Relaxed point defects in Ba2CdSe3 (Pnma)

Each is one defect in a periodic cell, named by the atoms that it adds and removes. Nearby atoms may have rearranged, and its site needn't be the most stable one. Unless it was free, the lattice is the bulk crystal's, which may come from another functional.

One Cd vacancy (Ba24Cd11Se36), relaxed in r2SCAN+rVV10:
71
Lattice="9.2421 4.4999 0 -18.4841 4.4999 0 18.4841 8.9998 17.9104" pbc="T T T"
Ba -2.23 5.619 0.729
Ba -2.336 1.143 0.763
Ba -11.639 5.616 0.757
Se -8.198 5.61 1.283
Se 1.065 5.637 1.292
Se -4.514 3.383 1.736
Se 4.783 3.482 1.677
Se -4.436 7.75 1.663
Se 1.703 1.123 1.907
Cd -5.782 5.638 2.361
Cd 3.474 5.624 2.376
Ba -8.636 7.742 3.844
Ba 0.69 7.877 3.815
Ba 0.622 3.504 3.866
Se 7.511 5.641 3.974
Se -1.784 5.654 4.018
Se -1.786 10.078 3.975
Se -6.434 10.122 4.055
Ba 5.28 3.396 4.904
Ba -3.995 7.855 4.909
Se -6.404 5.606 4.97
Se 2.85 5.644 4.978
Ba 5.294 7.879 5.114
Cd -1.189 5.644 6.593
Cd 8.057 5.619 6.553
Cd -1.261 10.107 6.555
Se -9.153 7.856 7.217
Se 9.377 7.864 7.219
Se 0.074 7.9 7.261
Se -3.751 10.135 7.493
Se 5.679 5.617 7.654
Se 5.665 10.115 7.67
Ba 2.387 5.631 8.24
Ba 2.379 10.12 8.235
Ba 11.533 5.617 8.35
Ba -2.463 7.892 9.638
Ba 16.03 7.855 9.646
Ba 6.822 7.869 9.684
Se 3.529 7.874 10.255
Se 12.761 7.869 10.265
Se 3.509 12.375 10.265
Se -0.168 10.13 10.674
Se 9.087 10.125 10.671
Se 18.341 10.115 10.705
Cd 10.364 12.378 11.342
Cd 10.369 7.889 11.397
Cd 1.125 12.353 11.407
Ba 3.939 10.114 12.805
Ba 13.176 10.129 12.81
Ba 3.93 14.627 12.824
Se 6.386 12.375 12.93
Se 15.638 7.883 12.97
Se 15.646 12.364 12.971
Se 10.987 12.377 13.911
Se 11.013 7.885 13.959
Se 1.775 12.36 13.97
Ba 8.561 10.126 14.108
Ba 17.829 10.118 14.127
Ba 8.552 14.628 14.127
Cd 5.801 12.357 15.515
Cd 15.094 12.356 15.56
Cd 24.342 12.41 15.57
Se 4.53 14.639 16.145
Se 13.761 14.596 16.148
Se 13.739 10.137 16.163
Se 8.169 12.392 16.634
Se 17.499 12.314 16.679
Se 8.237 16.925 16.728
Ba 11.458 12.38 17.19
Ba 20.863 12.374 17.328
Ba 11.631 16.866 17.335
